Relaxed structures from a DFT study of the asymmetric 61.9° grain boundary (1 -5 5)/(-7 -1 1) (Σ17) in A15 Mo3Al

They can include metastable forms and reference structures, such as a clean host or a free molecule. Learned potentials proposed many of the starting structures, and made any amorphous part.

A form of the boundary (90 Al and 270 Mo atoms), relaxed in r2SCAN:
360
Lattice="6.9949 0 0.0007 3.4975 24.9768 0.0228 0.2541 -9.4291 31.4825" pbc="T T T"
Mo 7.016 1.227 0.135
Mo 7.809 19.942 0.315
Mo 7.037 3.681 0.406
Mo 2.642 9.928 0.383
Al 5.212 14.917 0.492
Mo 6.089 22.405 0.594
Mo 7.049 6.143 0.706
Mo 4.365 -0.119 0.878
Mo 4.372 12.356 0.866
Al 8.702 17.361 0.875
Mo 7.03 8.594 1.049
Mo 2.657 2.322 1.154
Al 5.185 19.824 1.173
Mo 4.425 4.777 1.417
Mo 2.602 14.79 1.357
Mo 6.999 11.026 1.498
Al 8.703 22.289 1.456
Al 1.74 -0.228 1.735
Mo 2.673 7.242 1.708
Mo 4.341 17.235 1.75
Al 5.292 2.214 2.008
Mo 7.006 13.457 1.977
Mo 9.547 19.703 2.044
Mo 4.396 9.689 2.1
Al 1.805 4.657 2.262
Mo 4.33 22.182 2.327
Mo 6.947 15.874 2.423
Mo 6.124 -0.348 2.616
Al 5.292 7.117 2.568
Mo 2.638 12.14 2.612
Mo 6.914 18.325 2.763
Mo 0.897 2.108 2.915
Al 1.778 9.562 2.975
Mo 6.932 20.815 3.029
Mo 6.222 4.553 3.119
Mo 4.357 14.554 3.128
Mo 6.964 23.304 3.323
Mo 7.93 6.99 3.406
Al 5.255 12 3.457
Mo 2.57 16.972 3.454
Mo 3.512 0.779 3.606
Mo 4.291 19.459 3.742
Mo 6.129 9.438 3.815
Mo 3.543 3.201 3.858
Al 8.749 14.411 4.009
Mo 9.548 21.95 4.041
Mo 3.559 5.642 4.097
Mo 7.847 11.834 4.305
Mo 0.914 -0.536 4.362
Al 5.221 16.84 4.444
Mo 3.545 8.087 4.47
Al 8.549 19.394 4.625
Mo 6.096 1.88 4.651
Mo 1.027 4.293 4.906
Mo 3.509 10.525 4.91
Mo 6.157 14.207 4.897
Al 5.309 21.844 4.898
Mo 6.207 6.776 5.121
Al 5.167 -0.687 5.168
Mo 7.851 16.678 5.242
Al 1.852 1.866 5.52
Mo 7.846 9.131 5.525
Mo 3.562 12.939 5.473
Mo 5.973 19.239 5.546
Al 5.34 4.297 5.555
Al 1.807 6.594 5.913
Mo 7.801 21.67 5.933
Mo 3.168 17.859 6.01
Mo 6.062 11.513 6.066
Mo 3.544 15.355 6.091
Mo 3.43 20.377 6.327
Mo 2.621 -0.641 6.426
Al 5.247 9.047 6.365
Mo 3.613 22.879 6.516
Mo 4.329 1.486 6.742
Al 8.73 11.377 6.729
Mo 8.048 13.976 6.713
Al 7.04 0.509 6.802
Mo 4.439 6.543 6.763
Mo 3.066 4.102 6.937
Mo 2.631 8.885 7.147
Mo 6.384 15.919 7.145
Mo 7.602 18.625 7.329
Mo 6.208 2.948 7.48
Al 5.306 13.472 7.615
Mo 7.637 4.912 7.683
Mo 5.162 -1.192 7.753
Mo 4.833 17.675 7.784
Mo 7.01 7.504 7.88
Mo 4.029 10.977 8.132
Mo 1.763 2.097 8.263
Mo 2.562 6.502 8.448
Mo 9.033 16.483 8.354
Mo 8.069 21.003 8.441
Mo 6.551 10.008 8.527
Al 9.867 19.17 8.48
Mo 2.695 -2.398 8.671
Al 4.563 8.297 8.784
Al 3.632 21.701 8.761
Mo 0.911 -0.706 9.04
Mo 5.204 5.481 9.03
Mo 7.92 11.958 9.049
Mo 2.821 13.557 8.967
Al 3.48 0.214 9.134
Al 7.194 14.509 9.328
Mo 5.541 19.811 9.262
Mo 6.132 1.015 9.398
Mo 4.541 15.333 9.463
Mo 4.397 2.751 9.667
Mo 1.981 9.021 9.664
Mo 6.364 17.041 9.903
Al 7.051 3.566 9.982
Mo 5.289 -1.73 10.146
Mo 2.668 4.39 10.079
Mo 5.437 12.452 10.187
Al 3.727 17.792 10.302
Mo 8.041 18.719 10.37
Mo 7.94 6.149 10.483
Mo 1.808 1.633 10.757
Al 3.616 6.999 10.783
Mo 6.274 7.892 10.77
Mo 8.93 15.89 10.91
Mo 9.756 20.421 10.881
Mo 4.532 9.681 11.016
Al 7.103 21.292 10.952
Mo 0.991 -2.826 11.199
Al 7.153 10.486 11.192
Mo 2.797 11.372 11.213
Mo 2.714 -1.128 11.461
Mo 5.326 5.046 11.479
Mo 8.05 13.094 11.612
Al 7.077 -0.278 11.656
Al 3.672 13.931 11.703
Mo 5.425 19.327 11.741
Mo 4.436 0.57 11.823
Mo 6.291 14.783 11.958
Mo 1.857 8.532 12.103
Mo 6.187 2.257 12.194
Al 3.572 3.113 12.343
Mo 4.549 16.468 12.396
Mo 5.356 -2.238 12.54
Mo 7.951 3.951 12.559
Al 7.167 17.33 12.556
Mo 5.401 11.989 12.657
Mo 9.771 18.193 12.796
Mo 2.715 5.664 12.901
Al 7.099 6.538 13.047
Mo 1.831 1.172 13.229
Mo 4.504 7.417 13.21
Mo 8.001 19.908 13.163
Mo 8.925 15.379 13.371
Al 3.638 20.764 13.392
Mo 2.748 -3.341 13.538
Mo 6.253 9.149 13.461
Al 3.637 10.018 13.576
Mo 8.021 10.874 13.751
Mo 0.986 -1.624 13.908
Mo 5.34 4.573 13.93
Al 3.595 -0.769 14.082
Mo 2.787 12.585 14.053
Al 7.153 13.434 14.225
Mo 5.4 18.794 14.155
Mo 6.214 0.08 14.267
Mo 4.537 14.279 14.4
Mo 1.887 8.03 14.537
Mo 4.465 1.788 14.63
Al 7.09 2.628 14.821
Mo 6.277 15.984 14.792
Mo 5.362 -2.73 14.936
Mo 2.719 3.479 14.979
Al 3.644 16.832 14.996
Mo 5.402 11.479 15.127
Mo 8.01 17.695 15.171
Mo 7.976 5.198 15.306
Al 3.616 6.056 15.467
Mo 6.246 6.919 15.609
Mo 9.748 19.406 15.557
Al 3.626 -4.7 15.745
Mo 1.853 0.695 15.671
Mo 8.897 14.881 15.819
Mo 1.002 -3.83 15.934
Mo 4.504 8.657 15.882
Al 7.134 9.52 16.024
Mo 2.774 10.378 16.185
Mo 2.739 -2.119 16.32
Mo 5.347 4.097 16.364
Al 7.106 -1.256 16.495
Mo 8.03 12.097 16.512
Mo 5.387 18.306 16.555
Mo 4.472 -0.408 16.699
Al 3.659 12.948 16.67
Mo 6.285 13.788 16.861
Mo 8.862 7.546 16.954
Mo 6.213 1.297 17.091
Mo 4.535 15.496 17.224
Mo 5.35 -3.218 17.335
Al 3.597 2.142 17.266
Mo 7.963 2.991 17.438
Al 7.155 16.345 17.409
Mo 5.41 11.003 17.561
Mo 9.764 17.2 17.583
Mo 2.729 4.702 17.74
Al 7.113 5.558 17.915
Mo 4.497 6.427 18.03
Mo 8.002 18.917 17.953
Al 7.111 -5.188 18.099
Mo 1.825 0.197 18.12
Mo 2.749 -4.332 18.328
Mo 6.246 8.159 18.281
Mo 8.918 14.404 18.262
Al 3.651 9.038 18.444
Mo 8.035 9.912 18.59
Mo 0.978 -2.617 18.695
Mo 5.349 3.587 18.834
Al 3.583 -1.754 18.935
Mo 2.799 11.625 18.931
Mo 5.394 17.814 18.951
Mo 6.201 -0.892 19.095
Al 7.177 12.463 19.148
Mo 4.562 13.319 19.297
Mo 8.892 7.044 19.388
Mo 4.459 0.793 19.533
Mo 5.325 -3.751 19.75
Mo 6.314 15.006 19.668
Al 7.077 1.645 19.788
Al 3.673 15.854 19.835
Mo 2.699 2.482 19.879
Mo 5.423 10.53 20.012
Mo 8.036 16.704 20.03
Mo 7.953 4.204 20.278
Al 3.597 5.09 20.299
Mo 9.759 18.402 20.292
Al 3.647 -5.716 20.539
Mo 6.218 5.895 20.475
Mo 0.993 -4.845 20.61
Mo 1.82 -0.314 20.581
Mo 4.476 7.684 20.721
Al 7.133 8.577 20.708
Mo 8.942 13.943 20.734
Mo 2.809 9.427 21.008
Mo 2.708 -3.143 21.121
Al 7.023 -2.216 21.189
Mo 5.312 3.124 21.304
Mo 5.461 17.306 21.345
Mo 8.081 11.186 21.412
Al 3.699 12.01 21.509
Mo 4.386 -1.465 21.588
Mo 8.769 6.555 21.827
Mo 6.352 12.825 21.824
Mo 6.209 0.243 22.028
Mo 4.618 14.561 22.093
Mo 5.208 -4.235 22.229
Al 3.556 1.067 22.162
Mo 2.83 3.618 22.442
Al 7.27 15.362 22.357
Mo 7.928 2.019 22.524
Mo 5.545 10.095 22.461
Mo 9.838 16.282 22.451
Al 7.117 -6.125 22.73
Al 6.186 7.279 22.707
Mo 8.054 17.974 22.82
Mo 2.681 -5.427 23.05
Al 0.883 -3.594 23.011
Mo 4.199 5.568 22.964
Mo 8.187 9.074 23.043
Mo 1.716 -0.907 23.137
Mo 8.986 13.479 23.228
Mo 6.721 4.599 23.359
Mo 3.74 8.072 23.611
Mo 5.916 -2.099 23.707
Mo 5.588 16.768 23.738
Mo 3.112 10.664 23.808
Al 5.444 2.104 23.876
Mo 4.542 12.628 24.011
Mo 3.147 -3.049 24.162
Mo 4.365 -0.343 24.346
Mo 8.119 6.691 24.344
Mo 7.683 11.474 24.554
Mo 6.311 9.033 24.728
Mo 6.42 14.09 24.749
Al 3.71 15.067 24.689
Mo 2.702 1.6 24.778
Al 2.02 4.199 24.762
Mo 7.137 -7.303 24.975
Al 5.503 6.529 25.126
Mo 8.129 16.217 25.065
Mo 7.32 -4.801 25.164
Mo 7.206 0.221 25.4
Mo 4.687 4.063 25.425
Mo 7.581 -2.283 25.481
Mo 2.948 -6.094 25.558
Al 8.943 8.982 25.578
Mo 4.777 -3.663 25.945
Al 5.409 11.279 25.936
Mo 7.187 2.637 26.018
Mo 2.904 6.445 25.966
Al 8.897 13.71 25.971
Mo 2.898 -1.102 26.249
Al 5.583 16.263 26.323
Mo 4.542 8.8 26.37
Al 5.441 -6.268 26.593
Mo 4.593 1.369 26.594
Mo 7.24 5.051 26.581
Mo 9.723 11.283 26.585
Mo 4.653 13.696 26.84
Al 2.2 -3.818 26.866
Al 5.529 -1.264 27.047
Mo 7.204 7.489 27.021
Mo 9.835 16.112 27.129
Mo 2.902 3.742 27.186
Mo 1.202 -6.374 27.45
Mo 7.191 9.934 27.394
Al 2.001 1.165 27.482
Mo 7.207 12.375 27.633
Mo 6.458 -3.883 27.749
Mo 4.621 6.138 27.676
Mo 7.238 14.797 27.885
Mo 8.18 -1.396 28.037
Al 5.494 3.576 28.034
Mo 2.82 8.586 28.085
Mo 3.785 -7.728 28.168
Mo 6.393 1.022 28.363
Mo 4.527 11.023 28.372
Mo 3.818 -5.239 28.462
Al 8.971 6.014 28.516
Mo 9.853 13.468 28.576
Mo 3.835 -2.749 28.728
Mo 8.111 3.436 28.879
Al 5.458 8.459 28.923
Mo 4.626 15.924 28.875
Mo 3.803 -0.298 29.068
Mo 6.42 -6.606 29.164
Al 8.944 10.919 29.229
Mo 1.203 -4.127 29.447
Mo 6.354 5.887 29.391
Mo 3.743 2.119 29.514
Al 5.457 13.362 29.483
Mo 6.409 -1.659 29.741
Mo 8.076 8.334 29.783
Al 9.01 15.804 29.756
Al 2.046 -6.713 30.035
Mo 3.751 4.55 29.993
Mo 8.148 0.786 30.134
Mo 6.324 10.799 30.074
Al 5.564 -4.248 30.318
Mo 8.093 13.254 30.337
Mo 3.719 6.982 30.442
Al 2.048 -1.785 30.616
Mo 6.377 3.22 30.625
Mo 6.384 15.695 30.613
Mo 3.701 9.433 30.785
Mo 4.66 -6.829 30.896
Al 5.537 0.659 30.999
Mo 8.107 5.648 31.108
Mo 3.712 11.895 31.085
Mo 2.941 -4.366 31.176
Mo 3.734 14.349 31.356
Mo 4.673 -1.907 31.482
Al 2.003 3.059 31.483
Mo 6.33 8.054 31.491

A form of the boundary (90 Al and 270 Mo atoms), relaxed in r2SCAN:
360
Lattice="6.9949 0 0.0008 3.4975 24.9768 0.0009 0.033 -9.5936 31.4503" pbc="T T T"
Al 1.749 12.488 0
Mo 7.005 1.23 0.128
Mo 6.105 17.485 0.058
Mo 7.007 3.685 0.378
Mo 2.629 9.921 0.356
Mo 7.843 19.936 0.359
Al 5.229 14.919 0.529
Mo 6.112 22.4 0.607
Mo 7.017 6.146 0.663
Mo 4.366 -0.115 0.875
Mo 4.372 12.351 0.864
Al 8.729 17.363 0.931
Mo 7.009 8.591 1.012
Mo 2.636 2.326 1.134
Al 5.221 19.816 1.214
Mo 4.395 4.781 1.378
Mo 2.604 14.788 1.391
Mo 6.978 11.024 1.486
Al 8.726 22.29 1.467
Al 1.744 -0.226 1.724
Mo 2.639 7.242 1.664
Mo 4.376 17.237 1.802
Al 5.27 2.217 1.989
Mo 7.008 13.457 1.999
Mo 4.378 9.684 2.074
Mo 9.581 19.71 2.101
Al 1.772 4.66 2.221
Mo 4.356 22.182 2.325
Al 5.263 7.115 2.533
Mo 6.964 15.882 2.494
Mo 6.124 -0.342 2.592
Mo 2.624 12.123 2.606
Mo 6.958 18.336 2.835
Mo 0.879 2.113 2.889
Al 1.756 9.555 2.942
Mo 6.185 4.551 3.082
Mo 6.979 20.82 3.052
Mo 4.357 14.573 3.161
Mo 6.986 23.313 3.322
Mo 7.906 6.972 3.372
Al 5.224 11.993 3.463
Mo 2.578 16.97 3.51
Mo 3.493 0.791 3.588
Mo 3.501 3.199 3.827
Mo 6.11 9.411 3.778
Mo 4.374 19.466 3.802
Al 8.762 14.405 4.044
Mo 3.523 5.629 4.053
Mo 9.594 21.964 4.057
Mo 0.908 -0.517 4.336
Mo 7.829 11.816 4.289
Mo 3.5 8.059 4.433
Al 5.242 16.868 4.548
Mo 6.076 1.892 4.624
Al 8.635 19.466 4.697
Mo 0.976 4.291 4.862
Mo 3.476 10.487 4.901
Mo 6.167 14.198 4.899
Al 5.323 21.903 4.857
Al 5.177 -0.637 5.136
Mo 6.19 6.743 5.094
Mo 7.817 16.638 5.33
Al 1.802 1.878 5.515
Al 5.294 4.268 5.529
Mo 7.833 9.077 5.48
Mo 3.53 12.903 5.529
Mo 6.109 19.407 5.687
Al 3.13 17.85 5.845
Al 1.787 6.553 5.908
Mo 7.775 21.82 5.851
Mo 6.017 11.482 6.082
Mo 3.55 15.278 6.192
Al 5.226 9.001 6.313
Mo 2.593 -0.645 6.358
Mo 3.771 20.361 6.394
Mo 3.621 22.909 6.497
Mo 4.273 1.494 6.721
Mo 4.386 6.452 6.692
Al 8.672 11.295 6.714
Mo 8.048 13.912 6.723
Al 6.994 0.478 6.774
Mo 2.995 4.148 6.904
Mo 2.591 8.768 7.133
Mo 6.277 15.708 7.221
Mo 6.241 2.891 7.399
Mo 7.473 4.962 7.627
Mo 5.096 -1.256 7.702
Mo 5.279 13.275 7.692
Al 7.216 18.199 7.746
Mo 4.64 17.472 7.754
Mo 7.03 7.52 7.862
Mo 3.886 10.917 8.192
Mo 9.685 19.02 8.213
Mo 1.678 2.022 8.254
Mo 7.911 20.783 8.286
Al 2.49 6.427 8.442
Mo 8.942 16.258 8.366
Mo 2.583 -2.553 8.532
Mo 6.354 10.059 8.565
Mo 4.503 8.199 8.744
Al 3.465 21.619 8.706
Mo 0.836 -0.8 8.996
Mo 5.084 5.41 8.983
Mo 2.736 13.517 8.989
Al 3.384 0.115 9.071
Mo 7.941 11.83 9.08
Mo 5.355 19.685 9.183
Mo 6.034 0.914 9.357
Al 7.124 14.369 9.406
Mo 4.456 15.19 9.515
Mo 4.302 2.666 9.597
Mo 1.85 8.933 9.647
Al 6.935 3.483 9.918
Mo 2.547 4.3 10.019
Mo 6.22 16.887 9.995
Mo 5.168 -1.857 10.08
Mo 5.314 12.37 10.212
Al 3.592 17.697 10.259
Mo 7.799 6.058 10.43
Mo 7.92 18.586 10.381
Mo 1.709 1.54 10.708
Al 3.469 6.882 10.753
Mo 6.131 7.793 10.763
Mo 9.646 20.281 10.803
Mo 8.812 15.801 10.944
Al 6.983 21.155 10.858
Mo 4.407 9.568 11.037
Mo 0.875 -2.953 11.131
Al 7.032 10.386 11.213
Mo 2.693 11.272 11.243
Mo 2.61 -1.247 11.39
Mo 5.228 4.957 11.436
Al 6.969 -0.396 11.598
Mo 7.939 12.978 11.654
Mo 5.299 19.218 11.708
Mo 4.337 0.462 11.759
Al 3.551 13.838 11.753
Mo 6.178 14.677 12.013
Mo 6.087 2.158 12.132
Mo 1.759 8.448 12.087
Al 3.472 3.02 12.272
Mo 4.434 16.379 12.406
Mo 5.24 -2.358 12.482
Mo 7.846 3.863 12.489
Al 7.048 17.236 12.593
Mo 5.294 11.897 12.69
Mo 9.656 18.093 12.782
Mo 2.597 5.573 12.857
Al 6.991 6.453 13.011
Mo 7.883 19.812 13.136
Mo 1.726 1.072 13.169
Mo 4.385 7.326 13.19
Al 3.521 20.661 13.345
Mo 8.804 15.278 13.403
Mo 2.635 -3.45 13.487
Mo 6.148 9.054 13.479
Al 3.527 9.923 13.596
Mo 0.874 -1.731 13.848
Mo 7.915 10.78 13.77
Mo 5.225 4.482 13.876
Al 3.485 -0.875 14.011
Mo 2.678 12.489 14.086
Mo 5.283 18.707 14.148
Mo 6.107 -0.026 14.203
Al 7.042 13.337 14.274
Mo 4.419 14.188 14.437
Mo 1.773 7.938 14.518
Mo 4.358 1.686 14.556
Al 6.984 2.533 14.75
Mo 6.162 15.891 14.823
Mo 5.253 -2.831 14.89
Mo 2.615 3.385 14.91
Al 3.532 16.748 15.002
Mo 5.289 11.385 15.142
Mo 7.9 17.605 15.187
Mo 7.866 5.105 15.252
Al 3.501 5.961 15.422
Mo 9.636 19.316 15.548
Mo 1.741 0.585 15.604
Mo 6.133 6.824 15.576
Al 3.516 -4.797 15.725
Mo 8.789 14.799 15.847
Mo 0.894 -3.933 15.903
Mo 4.396 8.56 15.874
Al 7.028 9.423 16.028
Mo 2.663 10.279 16.198
Mo 2.629 -2.222 16.263
Mo 5.241 3.999 16.309
Al 6.997 -1.364 16.448
Mo 7.914 11.999 16.54
Mo 4.367 -0.507 16.627
Mo 5.276 18.214 16.56
Al 3.545 12.85 16.701
Mo 8.756 7.445 16.932
Mo 6.171 13.698 16.894
Mo 6.11 1.196 17.013
Al 3.487 2.047 17.176
Mo 4.422 15.41 17.248
Mo 5.246 -3.323 17.303
Mo 7.851 2.895 17.364
Al 7.044 16.259 17.439
Mo 5.304 10.902 17.574
Mo 9.655 17.115 17.603
Mo 2.615 4.603 17.681
Al 7.002 5.46 17.854
Mo 1.725 0.106 18.047
Mo 4.381 6.33 17.972
Mo 7.894 18.833 17.963
Al 7.008 -5.277 18.105
Mo 2.646 -4.428 18.314
Mo 6.144 8.057 18.261
Mo 8.803 14.312 18.281
Al 3.539 8.931 18.439
Mo 7.933 9.811 18.593
Mo 0.873 -2.71 18.669
Mo 5.235 3.487 18.761
Al 3.481 -1.852 18.857
Mo 6.095 -0.995 19.044
Mo 2.683 11.521 18.961
Mo 5.289 17.742 18.968
Al 7.057 12.364 19.178
Mo 4.442 13.226 19.318
Mo 4.351 0.707 19.438
Mo 8.77 6.936 19.363
Mo 5.23 -3.834 19.742
Al 6.979 1.546 19.698
Mo 6.193 14.922 19.692
Mo 2.59 2.405 19.796
Al 3.56 15.78 19.853
Mo 5.301 10.427 20.014
Mo 7.919 16.631 20.061
Mo 7.836 4.112 20.208
Al 3.498 4.998 20.238
Mo 9.654 18.337 20.319
Mo 6.122 5.815 20.414
Mo 1.717 -0.417 20.506
Al 3.546 -5.771 20.592
Mo 0.883 -4.898 20.647
Mo 4.398 7.59 20.687
Al 7.06 8.501 20.698
Mo 8.82 13.844 20.742
Mo 2.73 9.326 21.02
Mo 2.609 -3.202 21.07
Al 6.937 -2.313 21.192
Mo 5.215 3.014 21.239
Mo 7.982 11.084 21.431
Mo 5.361 17.24 21.37
Mo 4.309 -1.503 21.455
Al 3.594 11.9 21.532
Mo 8.68 6.45 21.804
Mo 6.074 0.194 21.935
Mo 6.227 12.718 21.853
Al 3.405 1.015 22.044
Mo 4.495 14.47 22.093
Mo 5.174 -4.301 22.267
Mo 2.588 3.553 22.371
Al 7.145 15.268 22.38
Mo 7.794 1.866 22.461
Mo 5.445 9.974 22.468
Mo 9.694 16.184 22.454
Al 7.064 -6.235 22.744
Mo 6.026 7.185 22.707
Mo 4.175 5.324 22.886
Mo 7.946 17.937 22.919
Al 8.039 8.956 23.009
Mo 1.587 -0.874 23.085
Mo 2.618 -5.4 23.164
Mo 0.844 -3.636 23.237
Mo 8.851 13.361 23.196
Mo 6.644 4.467 23.258
Mo 3.499 7.864 23.589
Al 3.313 -2.815 23.705
Mo 5.89 -2.088 23.697
Mo 5.433 16.64 23.749
Mo 5.25 2.109 23.759
Mo 3.056 10.422 23.824
Mo 4.288 12.493 24.051
Mo 4.252 -0.324 24.229
Mo 7.938 6.616 24.317
Mo 7.534 11.236 24.547
Mo 2.481 1.472 24.727
Al 1.857 4.089 24.737
Mo 6.256 13.89 24.73
Al 3.535 14.906 24.677
Mo 6.143 8.932 24.758
Mo 6.908 -7.525 24.954
Mo 6.758 -4.977 25.056
Al 5.303 6.382 25.137
Mo 7.936 16.029 25.092
Mo 6.98 0.106 25.258
Mo 4.512 3.902 25.369
Al 8.742 8.831 25.542
Mo 2.754 -6.437 25.599
Al 7.399 -2.467 25.606
Mo 4.42 -4.023 25.763
Mo 6.999 2.481 25.921
Al 5.236 11.116 25.922
Al 8.727 13.506 25.935
Mo 2.697 6.307 25.97
Mo 2.713 -1.254 26.12
Al 5.352 16.021 26.315
Mo 4.339 8.64 26.356
Mo 7.053 4.897 26.55
Al 5.206 -6.519 26.594
Mo 4.362 1.186 26.552
Mo 9.554 11.092 26.589
Al 1.894 -4.082 26.754
Mo 4.453 13.492 26.826
Al 5.288 -1.485 26.902
Mo 7.029 7.325 27.018
Mo 9.622 15.9 27.114
Mo 2.7 3.568 27.162
Mo 0.935 -6.581 27.394
Al 1.767 0.978 27.406
Mo 7.006 9.755 27.397
Mo 6.155 -4.082 27.648
Mo 7.028 12.185 27.624
Mo 4.419 5.972 27.672
Mo 7.951 -1.586 27.941
Mo 7.036 14.593 27.862
Al 5.305 3.391 27.988
Mo 3.544 -7.929 28.128
Mo 2.624 8.412 28.079
Mo 6.172 0.811 28.289
Mo 3.55 -5.436 28.399
Mo 4.344 10.833 28.368
Al 8.773 5.829 28.508
Mo 3.571 -2.952 28.616
Mo 9.65 13.271 28.561
Mo 7.905 3.261 28.844
Al 5.266 8.269 28.917
Mo 4.405 15.726 28.858
Mo 3.565 -0.498 28.956
Mo 6.173 -6.799 29.125
Al 8.757 10.724 29.229
Mo 0.948 -4.326 29.349
Mo 6.151 5.7 29.376
Mo 3.521 1.927 29.452
Al 5.259 13.167 29.462
Mo 6.153 -1.853 29.649
Al 8.785 15.61 29.727
Mo 7.89 8.142 29.787
Al 1.803 -6.906 29.984
Mo 3.551 4.36 29.964
Mo 7.925 0.595 30.059
Mo 6.135 10.603 30.072
Al 5.309 -4.433 30.236
Mo 7.893 13.058 30.317
Mo 3.52 6.793 30.439
Al 1.8 -1.979 30.52
Mo 6.158 3.033 30.586
Mo 6.163 15.498 30.576
Mo 4.417 -7.017 30.843
Mo 3.513 9.237 30.787
Al 5.3 0.465 30.922
Mo 2.686 -4.552 31.091
Mo 7.9 5.463 31.095
Mo 3.522 11.699 31.073
Mo 3.524 14.154 31.322
Mo 4.424 -2.102 31.392
